Relaxed structures: P42/mnm ZnF2(110) on P63mc ZnO(10-10)

3 cells of ZnF2(110) on 4 of ZnO(10-10), with [001] along [1-210]; the film is strained by +4.7% and +3.2% in the plane and −1.9% along its normal. The learned potential PET-MAD placed the film on the substrate, for up to three pairs of terminations. DFT then relaxed up to 6 Å on each side of the interface, with the rest of the substrate held and the rest of the film rigid, and the same atoms of each slab alone.

The interface (72 F, 64 O and 100 Zn atoms), relaxed in r2SCAN+rVV10:
236
Lattice="3.232 0 0 0 20.8074 0 0 0 53.76" pbc="T T F"
O 1.613 3.217 6.734
O 1.613 8.418 6.734
O 1.613 13.62 6.734
O 1.613 18.822 6.734
Zn 1.609 5.027 7.058
Zn 1.609 10.229 7.058
Zn 1.609 15.431 7.058
Zn 1.609 20.633 7.058
Zn 3.229 2.608 7.536
Zn 3.229 7.809 7.536
Zn 3.229 13.011 7.536
Zn 3.229 18.213 7.536
O 3.225 0.644 7.662
O 3.225 5.846 7.662
O 3.225 11.047 7.662
O 3.225 16.249 7.662
O 3.231 3.235 9.492
O 3.231 8.436 9.492
O 3.231 13.638 9.492
O 3.231 18.84 9.492
Zn 3.231 5.194 9.565
Zn 3.231 10.396 9.565
Zn 3.231 15.598 9.565
Zn 3.231 20.8 9.565
O 1.615 0.644 10.441
Zn 1.615 2.624 10.41
O 1.615 5.846 10.441
Zn 1.615 7.826 10.41
O 1.615 11.048 10.441
Zn 1.615 13.028 10.41
O 1.615 16.25 10.441
Zn 1.615 18.23 10.41
Zn 1.616 0.002 12.295
O 1.616 3.228 12.295
Zn 1.616 5.204 12.295
O 1.616 8.43 12.295
Zn 1.616 10.406 12.295
O 1.616 13.632 12.295
Zn 1.616 15.608 12.295
O 1.616 18.834 12.295
O 0 0.627 13.228
Zn 0 2.603 13.228
O 0 5.829 13.228
Zn 0 7.805 13.228
O 0 11.031 13.228
Zn 0 13.007 13.228
O 0 16.233 13.228
Zn 0 18.209 13.228
Zn 0 0.002 15.094
O 0 3.228 15.094
Zn 0 5.204 15.094
O 0 8.43 15.094
Zn 0 10.406 15.094
O 0 13.632 15.094
Zn 0 15.608 15.094
O 0 18.834 15.094
O 1.616 0.627 16.027
Zn 1.616 2.603 16.027
O 1.616 5.829 16.027
Zn 1.616 7.805 16.027
O 1.616 11.031 16.027
Zn 1.616 13.007 16.027
O 1.616 16.233 16.027
Zn 1.616 18.209 16.027
Zn 1.616 0.002 17.893
O 1.616 3.228 17.893
Zn 1.616 5.204 17.893
O 1.616 8.43 17.893
Zn 1.616 10.406 17.893
O 1.616 13.632 17.893
Zn 1.616 15.608 17.893
O 1.616 18.834 17.893
O 0 0.627 18.826
Zn 0 2.603 18.826
O 0 5.829 18.826
Zn 0 7.805 18.826
O 0 11.031 18.826
Zn 0 13.007 18.826
O 0 16.233 18.826
Zn 0 18.209 18.826
Zn 0 0.002 20.692
O 0 3.228 20.692
Zn 0 5.204 20.692
O 0 8.43 20.692
Zn 0 10.406 20.692
O 0 13.632 20.692
Zn 0 15.608 20.692
O 0 18.834 20.692
O 1.616 0.627 21.625
Zn 1.616 2.603 21.625
O 1.616 5.829 21.625
Zn 1.616 7.805 21.625
O 1.616 11.031 21.625
Zn 1.616 13.007 21.625
O 1.616 16.233 21.625
Zn 1.616 18.209 21.625
Zn 1.534 0.001 23.474
O 1.569 3.268 23.468
Zn 1.669 5.225 23.506
O 1.681 8.48 23.459
Zn 1.664 10.468 23.539
O 1.648 13.652 23.477
Zn 1.613 15.633 23.544
O 1.532 18.841 23.45
O 3.151 0.67 24.337
Zn 0.064 7.804 24.319
Zn 3.148 18.178 24.314
Zn 3.186 2.627 24.371
Zn 0.032 13.057 24.41
O 0.054 5.828 24.473
O 0.049 11.066 24.528
O 3.232 16.234 24.528
O 3.041 19.004 26.076
Zn 3.005 0.158 26.215
O 0.137 8.407 26.19
O 0.072 13.79 26.243
O 3.101 3.092 26.265
Zn 0.168 5.036 26.34
Zn 0.105 10.365 26.436
Zn 0.019 15.786 26.538
Zn 1.747 7.512 26.821
Zn 1.422 18.465 26.904
Zn 1.684 12.98 26.978
O 1.383 0.545 27.199
Zn 1.506 2.501 27.253
O 1.791 5.644 27.264
O 1.725 11.08 27.346
O 1.648 16.615 27.396
F 1.737 14.235 28.524
F 1.822 8.209 28.633
F 0.744 3.591 28.773
F 0.935 18.976 28.846
Zn 1.216 0.31 29.186
F 2.858 1.424 29.166
Zn 2.019 4.891 29.305
Zn 1.773 11.018 29.387
F 0.141 12.316 29.403
Zn 1.703 17.237 29.414
F 0.311 5.984 29.707
F 0.168 9.88 29.752
Zn 0.124 14.217 29.794
F 0.077 16.213 29.805
Zn 0.219 7.952 29.875
F 1.686 20.681 30.949
F 1.842 7.696 30.997
F 1.742 14.273 30.957
F 1.93 4.206 31.359
F 1.769 17.78 31.388
F 1.784 11.115 31.475
F 0.194 1.906 32.685
Zn 0.237 4.002 32.694
Zn 1.781 0.475 32.773
F 0.223 6.142 32.806
F 0.199 8.899 32.816
Zn 0.172 10.989 32.761
F 0.159 13.081 32.846
F 0.16 15.796 32.787
Zn 0.166 17.912 32.756
Zn 1.834 7.475 32.887
Zn 1.776 14.449 32.875
F 0.138 19.918 32.969
F 1.791 4.016 34.049
F 1.791 10.951 34.049
F 1.791 17.887 34.049
F 1.791 0.545 34.773
F 1.791 7.481 34.773
F 1.791 14.417 34.773
Zn 0.175 0.545 36.035
F 0.173 2.66 36.033
Zn 1.789 4.014 36.034
F 0.172 5.365 36.035
Zn 0.175 7.481 36.035
F 0.173 9.596 36.033
Zn 1.789 10.95 36.034
F 0.172 12.301 36.035
Zn 0.175 14.416 36.035
F 0.173 16.532 36.033
Zn 1.789 17.885 36.034
F 0.172 19.237 36.035
F 1.791 0.548 37.296
F 1.791 7.484 37.296
F 1.791 14.419 37.296
F 1.791 4.013 38.021
F 1.791 10.949 38.021
F 1.791 17.885 38.021
Zn 1.789 0.546 39.282
F 0.172 1.898 39.283
Zn 0.175 4.013 39.283
F 0.173 6.128 39.28
Zn 1.789 7.482 39.282
F 0.172 8.833 39.283
Zn 0.175 10.949 39.283
F 0.173 13.064 39.28
Zn 1.789 14.418 39.282
F 0.172 15.769 39.283
Zn 0.175 17.884 39.283
F 0.173 20 39.28
F 1.791 4.016 40.544
F 1.791 10.951 40.544
F 1.791 17.887 40.544
F 1.791 0.545 41.268
F 1.791 7.481 41.268
F 1.791 14.417 41.268
Zn 0.176 0.541 42.497
F 0.172 2.644 42.518
F 0.171 5.378 42.523
Zn 0.176 7.477 42.497
F 0.172 9.58 42.518
F 0.171 12.313 42.523
Zn 0.176 14.413 42.497
F 0.172 16.516 42.518
F 0.171 19.249 42.523
Zn 1.787 4.011 42.554
Zn 1.787 10.947 42.554
Zn 1.787 17.883 42.554
F 1.793 0.547 43.769
F 1.793 7.482 43.769
F 1.793 14.418 43.769
F 1.792 4.016 44.527
F 1.792 10.952 44.527
F 1.792 17.887 44.527
Zn 1.795 0.548 45.73
Zn 1.795 7.484 45.73
Zn 1.795 14.42 45.73
F 0.177 1.797 45.91
Zn 0.183 4.013 45.926
F 0.179 6.236 45.917
F 0.177 8.732 45.91
Zn 0.183 10.949 45.926
F 0.179 13.172 45.917
F 0.177 15.668 45.91
Zn 0.183 17.885 45.926
F 0.179 20.107 45.917
F 1.8 4.012 47.011
F 1.8 10.948 47.011
F 1.8 17.884 47.011

The strained slab of P42/mnm ZnF2(110) alone (72 F and 36 Zn atoms), relaxed in r2SCAN+rVV10:
108
Lattice="3.232 0 0 0 20.8074 0 0 0 32" pbc="T T F"
F 1.797 0.557 6.665
F 1.796 7.492 6.664
F 1.797 14.426 6.663
Zn 0.18 0.556 7.742
F 0.179 2.772 7.748
Zn 0.18 7.491 7.741
F 0.18 9.707 7.748
Zn 0.18 14.427 7.74
F 0.179 16.643 7.746
F 0.179 5.276 7.751
F 0.179 12.211 7.751
F 0.179 19.147 7.753
Zn 1.796 4.023 7.94
Zn 1.796 10.959 7.941
Zn 1.795 17.895 7.94
F 1.793 0.556 9.144
F 1.793 7.492 9.144
F 1.793 14.427 9.143
F 1.795 4.021 9.891
F 1.795 10.957 9.891
F 1.795 17.894 9.89
Zn 1.794 0.555 11.109
F 0.178 1.926 11.142
F 0.178 6.12 11.14
Zn 1.793 7.49 11.109
F 0.178 8.861 11.141
F 0.178 13.055 11.14
Zn 1.794 14.426 11.109
F 0.178 15.798 11.14
F 0.178 19.992 11.14
Zn 0.178 4.022 11.168
Zn 0.178 10.957 11.169
Zn 0.178 17.894 11.168
F 1.794 4.024 12.39
F 1.794 10.96 12.39
F 1.794 17.896 12.39
F 1.794 0.554 13.115
F 1.794 7.49 13.115
F 1.794 14.425 13.115
Zn 0.178 0.553 14.377
F 0.176 2.669 14.374
Zn 1.792 4.022 14.376
F 0.175 5.374 14.377
Zn 0.178 7.489 14.377
F 0.176 9.605 14.374
Zn 1.792 10.958 14.376
F 0.175 12.31 14.377
Zn 0.178 14.425 14.377
F 0.176 16.54 14.374
Zn 1.792 17.894 14.376
F 0.175 19.246 14.377
F 1.794 0.556 15.638
F 1.794 7.492 15.638
F 1.794 14.428 15.638
F 1.794 4.022 16.362
F 1.794 10.958 16.362
F 1.794 17.893 16.362
Zn 1.792 0.554 17.623
F 0.175 1.906 17.625
Zn 0.178 4.021 17.625
F 0.176 6.137 17.622
Zn 1.792 7.49 17.623
F 0.175 8.842 17.625
Zn 0.178 10.957 17.625
F 0.176 13.072 17.622
Zn 1.792 14.426 17.623
F 0.175 15.778 17.625
Zn 0.178 17.893 17.625
F 0.176 20.008 17.622
F 1.794 4.024 18.886
F 1.794 10.96 18.886
F 1.794 17.896 18.886
F 1.794 0.554 19.61
F 1.794 7.49 19.61
F 1.794 14.425 19.61
Zn 0.179 0.55 20.839
Zn 0.179 7.486 20.839
Zn 0.179 14.422 20.839
F 0.174 2.653 20.86
Zn 1.79 4.02 20.896
F 0.174 5.386 20.864
F 0.174 9.589 20.86
Zn 1.79 10.956 20.896
F 0.174 12.322 20.864
F 0.174 16.524 20.86
Zn 1.79 17.892 20.896
F 0.174 19.258 20.864
F 1.796 0.555 22.111
F 1.796 7.491 22.111
F 1.796 14.427 22.111
F 1.795 4.025 22.869
F 1.795 10.96 22.869
F 1.795 17.896 22.869
Zn 1.798 0.557 24.072
Zn 1.798 7.492 24.072
Zn 1.798 14.428 24.072
F 0.18 1.805 24.252
Zn 0.186 4.022 24.267
F 0.182 6.245 24.259
F 0.18 8.741 24.252
Zn 0.186 10.958 24.267
F 0.182 13.18 24.259
F 0.18 15.677 24.252
Zn 0.186 17.893 24.267
F 0.182 20.116 24.259
F 1.803 4.021 25.353
F 1.803 10.957 25.353
F 1.803 17.892 25.353
